Relaxed structures from a DFT study of an ordered monolayer of the thiol C11H25NS (R-SH → RS* + H*, R = 11-aminoundecyl, H* on a surface anion) on bare monoclinic HfO2(-111)

They can include metastable forms, forms that only their symmetry keeps from distorting, and reference structures, such as a clean host or a free molecule. Many lattices were held, and may come from another functional. Learned potentials proposed many of the starting structures, and made any amorphous part.

A slab (22 C, 50 H, 12 Hf, 2 N, 24 O and 2 S atoms), relaxed in rev-vdW-DF2 with the first 12 atoms held:
112
Lattice="6.2653 3.6776 0 -5.6051 3.6776 0 0 0 42" pbc="T T F"
O -3.946 3.174 1
O 4.985 4.093 1.448
O -1.22 4.177 1.553
Hf -2.428 2.306 1.904
O 2.559 4.306 1.949
O 1.771 1.988 2.136
Hf 3.791 2.556 2.16
Hf 0.645 3.773 2.445
Hf -5.026 3.994 2.425
O 0.221 5.776 2.943
O -0.571 2.208 3.154
O -3.358 3.061 3.492
O 3.724 2.883 4.13
O 1.029 3.84 4.503
O 0.235 0.273 4.733
Hf -0.112 5.701 5.037
Hf -0.284 2.248 5.304
O -1.38 4.102 5.26
O -2.228 1.676 5.541
Hf -3.341 3.495 5.491
Hf 2.763 3.786 5.744
O 1.786 1.813 6.067
O 1.623 5.604 6.265
O 4.523 2.943 6.601
O -0.263 2.61 7.348
O -3.025 3.541 7.665
O 2.418 3.665 7.835
Hf 1.465 1.697 8.218
Hf 2.03 5.622 8.483
Hf 4.5 3.211 8.563
O 0.031 5.07 8.638
O -5.348 3.763 8.66
Hf -1.266 3.501 8.916
O -2.208 1.53 9.11
O -2.356 5.382 9.281
O 0.453 2.596 9.864
H 0.957 3.255 10.418
S 1.899 5.22 11.031
H -0.45 5.805 11.124
H 0.611 7.245 11.111
C 0.475 6.239 11.547
H -2.69 2.626 11.685
H 1.693 1.042 11.809
H 3.013 2.211 11.834
S -1.738 3.648 11.798
C -2.95 4.953 12.292
H -0.752 1.089 13
H 4.084 3.745 13.032
C 0.365 6.344 13.059
C 5.099 3.849 13.459
H -0.02 5.396 13.475
H 1.376 6.475 13.486
H 2.039 3.548 13.746
H 0.62 2.513 13.772
C -3.095 5.107 13.811
C 1.63 2.629 14.206
H -3.509 4.179 14.244
H -2.093 5.227 14.261
H -1.589 2.487 14.89
H 3.198 5.207 14.921
C 5.012 4.036 14.966
H -0.23 0.43 15.384
C -2.051 1.596 15.356
H 4.564 3.138 15.432
C 1.517 2.824 15.726
H -0.306 4.002 15.712
H 1.172 4.965 15.697
C 0.712 4.063 16.143
H 1.062 1.924 16.182
H 2.533 2.894 16.161
H -3.944 2.99 16.818
H -2.451 3.929 16.808
C -2.149 1.79 16.864
H -1.129 1.84 17.292
C -2.93 3.039 17.26
H 3.647 4.576 17.32
H 0.306 6.396 17.637
C 0.609 4.249 17.662
H -1.188 5.462 17.652
H 0.135 3.357 18.111
H 1.627 4.293 18.094
C -0.169 5.501 18.082
H 0.774 0.755 18.712
H 2.268 1.688 18.71
C -3.041 3.227 18.77
H -3.519 2.335 19.216
H -2.026 3.271 19.209
C -3.821 4.48 19.163
H 3.538 3.221 19.559
H 5.031 4.157 19.566
C -0.273 5.69 19.599
C 4.55 3.264 20.005
H -0.753 4.801 20.05
H 0.742 5.734 20.036
H 1.331 3.127 20.51
H -0.153 2.168 20.598
C 1.656 1.003 20.673
C 0.863 2.26 21.025
H -4.437 3.804 21.136
H -2.941 4.741 21.125
H 2.623 4.633 21.385
C 4.421 3.435 21.519
H -2.155 1.897 21.604
C 3.587 4.648 21.924
H 3.957 2.533 21.959
H 5.422 3.526 21.979
N 0.725 2.439 22.475
H 0.033 3.165 22.677
H 1.604 2.771 22.892
N 3.294 4.605 23.363
H 2.746 5.421 23.645
H 4.169 4.643 23.895

A slab (22 C, 50 H, 12 Hf, 2 N, 24 O and 2 S atoms), relaxed in rev-vdW-DF2 with the first 12 atoms held:
112
Lattice="6.2653 3.6776 0 -5.6051 3.6776 0 0 0 42" pbc="T T F"
O -3.946 3.174 1
O 4.985 4.093 1.448
O -1.22 4.177 1.553
Hf -2.428 2.306 1.904
O 2.559 4.306 1.949
O 1.771 1.988 2.136
Hf 3.791 2.556 2.16
Hf 0.645 3.773 2.445
Hf -5.026 3.994 2.425
O 0.221 5.776 2.943
O -0.571 2.208 3.154
O -3.358 3.061 3.492
O 3.724 2.884 4.13
O 1.029 3.841 4.502
O 0.235 0.275 4.732
Hf -0.112 5.702 5.037
Hf -0.284 2.249 5.304
O -1.38 4.103 5.258
O -2.228 1.677 5.541
Hf -3.341 3.496 5.491
Hf 2.763 3.787 5.744
O 1.786 1.815 6.067
O 1.623 5.605 6.265
O 4.523 2.944 6.601
O -0.262 2.614 7.348
O -3.024 3.543 7.665
O 2.419 3.668 7.836
Hf 1.465 1.701 8.218
Hf 2.03 5.625 8.484
Hf 4.5 3.214 8.563
O 0.032 5.073 8.637
O -5.348 3.767 8.657
Hf -1.267 3.503 8.917
O -2.207 1.534 9.109
O -2.356 5.384 9.281
O 0.453 2.6 9.864
H 0.956 3.259 10.419
S 1.898 5.228 11.033
H -0.449 5.824 11.125
H 0.619 7.259 11.112
C 0.479 6.253 11.548
H -2.694 2.642 11.691
H 1.701 1.074 11.807
H 3.031 2.231 11.842
S -1.738 3.661 11.802
C -2.943 4.975 12.295
H -0.717 1.112 13.007
H 4.103 3.789 13.019
C 0.367 6.36 13.06
C 5.115 3.876 13.458
H -0.031 5.417 13.476
H 1.379 6.478 13.489
H 0.641 2.564 13.763
H 2.078 3.576 13.763
C -3.092 5.126 13.814
C 1.648 2.66 14.21
H -3.522 4.202 14.242
H -2.091 5.23 14.27
H -1.548 2.516 14.898
H 3.222 5.263 14.902
C 5.013 4.059 14.965
H -0.233 0.433 15.395
C -2.032 1.631 15.351
H 4.545 3.167 15.421
C 1.521 2.842 15.73
H -0.278 4.057 15.705
H 1.219 4.99 15.72
C 0.736 4.092 16.15
H 1.043 1.947 16.172
H 2.532 2.887 16.179
H -3.915 3.058 16.792
H -2.402 3.963 16.819
C -2.149 1.817 16.859
H -1.135 1.841 17.304
C -2.908 3.08 17.253
H 3.621 4.61 17.301
H -1.155 5.516 17.647
C 0.614 4.264 17.669
H 0.359 6.417 17.666
H 0.114 3.378 18.101
H 1.627 4.28 18.116
C -0.141 5.528 18.094
H 0.796 0.823 18.674
H 2.309 1.724 18.713
C -3.046 3.257 18.763
C -3.808 4.523 19.149
H -3.554 2.373 19.189
H -2.04 3.274 19.225
H 3.577 3.275 19.535
H 5.088 4.177 19.608
C -0.267 5.7 19.611
C 4.575 3.286 20.014
H -0.768 4.817 20.049
H 0.741 5.721 20.066
H -0.146 2.243 20.485
H 1.338 3.186 20.519
C 1.638 1.048 20.656
C 0.841 2.318 20.985
H -4.481 3.85 21.098
H -2.974 4.77 21.137
H 2.691 4.745 21.273
C 4.39 3.435 21.525
H -2.079 1.911 21.731
H 3.877 2.544 21.927
C 3.587 4.674 21.916
H 5.379 3.459 22.024
N 0.627 2.637 22.395
H 1.473 3.019 22.837
H 0.344 1.806 22.921
N 3.112 4.558 23.307
H 2.588 5.395 23.576
H 3.908 4.497 23.948

A slab (11 C, 25 H, 12 Hf, 1 N, 24 O and 1 S atoms), relaxed in rev-vdW-DF2 with the first 12 atoms held:
74
Lattice="6.2653 3.6776 0 -5.6051 3.6776 0 0 0 42" pbc="T T F"
O -3.946 3.174 1
O 4.985 4.093 1.448
O -1.22 4.177 1.553
Hf -2.428 2.306 1.904
O 2.559 4.306 1.949
O 1.771 1.988 2.136
Hf 3.791 2.556 2.16
Hf 0.645 3.773 2.445
Hf -5.026 3.994 2.425
O 0.221 5.776 2.943
O -0.571 2.208 3.154
O -3.358 3.061 3.492
O 3.731 2.903 4.131
O 1.039 3.854 4.505
O 0.23 0.276 4.74
Hf -0.107 5.702 5.03
O -1.389 4.102 5.194
Hf -0.29 2.265 5.311
Hf -3.342 3.509 5.486
O -2.218 1.674 5.578
Hf 2.763 3.787 5.758
O 1.771 1.83 6.059
O 1.627 5.613 6.283
O 4.489 2.849 6.613
O -0.23 2.751 7.339
O -2.988 3.599 7.614
O 2.408 3.682 7.855
Hf 1.48 1.738 8.204
O -5.358 3.807 8.467
Hf 2.059 5.686 8.468
Hf 4.528 3.205 8.558
O -2.13 1.503 8.919
Hf -1.31 3.512 8.926
O 0.13 5.105 8.926
O -2.342 5.395 9.292
O 0.391 2.574 9.896
H 0.906 3.165 10.48
S -3.3 2.722 10.814
H 0.022 6.973 10.903
H 1.224 1.137 11.444
C -4.38 3.791 11.841
H 3.315 3.46 11.874
C 0.464 6.921 11.92
H 0.492 5.844 12.175
H -1.169 1.375 12.593
H -3.925 3.816 12.845
C 3.74 3.398 12.897
H 0.948 3.63 12.853
C 5.152 3.988 12.887
H 3.789 2.318 13.143
H 2.77 5.183 13.617
C 1.379 3.544 13.872
H -1.407 3.74 13.876
H 5.575 3.959 13.91
C 2.8 4.106 13.87
H 1.404 2.46 14.093
H 0.406 5.326 14.628
C -0.967 3.668 14.891
H -3.736 3.891 14.873
H 3.223 4.044 14.893
C 0.449 4.245 14.864
H -0.92 2.587 15.125
H -1.918 5.455 15.662
C -3.31 3.814 15.889
H 0.891 4.173 15.88
C -1.887 4.372 15.891
H -3.285 2.732 16.127
H 1.354 1.929 16.634
N -0.023 0.357 16.682
H 0.594 6.701 16.836
C 1.354 0.846 16.854
H -1.455 4.285 16.908
H -0.655 0.788 17.361
H -3.865 4.41 17.891

A slab (11 C, 25 H, 12 Hf, 1 N, 24 O and 1 S atoms), relaxed in rev-vdW-DF2 with the first 12 atoms held:
74
Lattice="6.2653 3.6776 0 -5.6051 3.6776 0 0 0 42" pbc="T T F"
O -3.946 3.174 1
O 4.985 4.093 1.448
O -1.22 4.177 1.553
Hf -2.428 2.306 1.904
O 2.559 4.306 1.949
O 1.771 1.988 2.136
Hf 3.791 2.556 2.16
Hf 0.645 3.773 2.445
Hf -5.026 3.994 2.425
O 0.221 5.776 2.943
O -0.571 2.208 3.154
O -3.358 3.061 3.492
O 3.731 2.913 4.129
O 1.036 3.847 4.5
O 0.232 0.281 4.735
Hf -0.111 5.702 5.034
O -1.391 4.102 5.193
Hf -0.285 2.263 5.297
Hf -3.346 3.506 5.488
O -2.21 1.677 5.589
Hf 2.762 3.793 5.756
O 1.774 1.831 6.066
O 1.627 5.609 6.26
O 4.482 2.854 6.613
O -0.208 2.784 7.329
O -2.976 3.588 7.622
O 2.432 3.699 7.864
Hf 1.506 1.734 8.21
O 0.237 0.148 8.388
Hf 2.06 5.694 8.496
Hf 4.524 3.232 8.561
Hf -1.262 3.517 8.878
O 0.114 5.135 8.888
O -2.131 1.546 9.019
O -2.328 5.384 9.292
O 0.405 2.57 9.878
H 0.916 3.03 10.573
H -0.154 0.3 10.745
S -3.737 2.644 10.911
H 3.815 3.313 11.55
C -5.244 3.456 11.571
H -0.044 5.246 11.67
H 0.678 0.573 12.265
C 0.077 6.163 12.279
H 1.499 2.844 12.503
C 4.31 3.118 12.524
H 4.432 4.116 12.986
H -2.289 4.918 12.97
H 0.528 5.837 13.233
C 3.381 2.266 13.387
H -0.785 2.561 13.471
C 1.977 2.857 13.504
H 2.044 3.926 13.781
H 1.082 1.041 14.276
H -3.112 2.358 14.438
H -1.785 5.836 14.399
C 1.074 2.126 14.497
C -0.365 2.639 14.495
H -0.367 3.714 14.752
H 5.001 4.489 15.232
H 0.802 5.814 15.397
C -1.27 1.893 15.474
H 1.493 2.229 15.517
C -2.711 2.402 15.471
H -2.719 3.472 15.754
H 2.615 4.229 16.11
C 2.636 5.293 16.407
C 1.209 5.829 16.425
H -0.85 1.989 16.493
H 1.227 6.894 16.737
N 0.335 4.986 17.256
H -0.622 5.351 17.256
H 3.048 5.322 17.435
H 0.653 5.005 18.23

A slab (11 C, 25 H, 12 Hf, 1 N, 24 O and 1 S atoms), relaxed in rev-vdW-DF2 with the first 12 atoms held:
74
Lattice="6.2653 3.6776 0 -5.6051 3.6776 0 0 0 42" pbc="T T F"
O -3.946 3.174 1
O 4.985 4.093 1.448
O -1.22 4.177 1.553
Hf -2.428 2.306 1.904
O 2.559 4.306 1.949
O 1.771 1.988 2.136
Hf 3.791 2.556 2.16
Hf 0.645 3.773 2.445
Hf -5.026 3.994 2.425
O 0.221 5.776 2.943
O -0.571 2.208 3.154
O -3.358 3.061 3.492
O 3.729 2.894 4.132
O 1.037 3.859 4.508
O 0.227 0.269 4.74
Hf -0.109 5.699 5.028
O -1.39 4.1 5.209
Hf -0.293 2.259 5.309
Hf -3.344 3.506 5.488
O -2.229 1.671 5.566
Hf 2.756 3.784 5.762
O 1.771 1.822 6.053
O 1.619 5.615 6.312
O 4.5 2.864 6.608
O -0.236 2.715 7.33
O -3.017 3.591 7.623
O 2.381 3.666 7.844
Hf 1.467 1.734 8.21
Hf 4.525 3.188 8.548
Hf 2.061 5.673 8.481
O -5.35 3.786 8.593
O -2.167 1.471 8.89
Hf -1.309 3.521 8.922
O 0.131 5.085 8.917
O -2.34 5.396 9.261
O 0.364 2.559 9.892
H 0.075 1.888 10.539
S -2.984 2.797 10.868
H 1.564 1.226 11.519
H -1.576 5.253 11.552
C -3.378 4.181 12.014
H 0.698 4.72 12.376
C -2.101 4.9 12.458
H -1.052 3.053 12.891
H -3.918 3.748 12.874
H 3.215 2.138 13.008
C -1.142 4.072 13.315
H 3.042 4.52 13.362
C 0.25 4.704 13.39
H 0.158 5.765 13.699
H 1.245 2.909 14.068
H -0.891 0.689 14.335
H -1.556 3.953 14.334
C 1.193 3.979 14.351
C 2.605 4.566 14.379
H 2.552 5.643 14.629
H 3.584 2.787 15.14
H -4.135 4.188 15.257
C 3.543 3.87 15.367
H 0.758 4 15.37
C 4.96 4.445 15.361
H -1.345 1.849 15.589
H 0.318 6.339 16.127
C 5.907 3.749 16.339
C -4.536 4.296 16.282
H 3.119 3.95 16.39
H 1.055 1.706 16.491
H -3.584 2.522 17.059
N -2.208 4.095 17.063
H -2.163 5.108 17.207
C -3.583 3.609 17.254
H 5.511 3.855 17.369
H -1.572 3.67 17.742
H -3.964 3.747 18.289
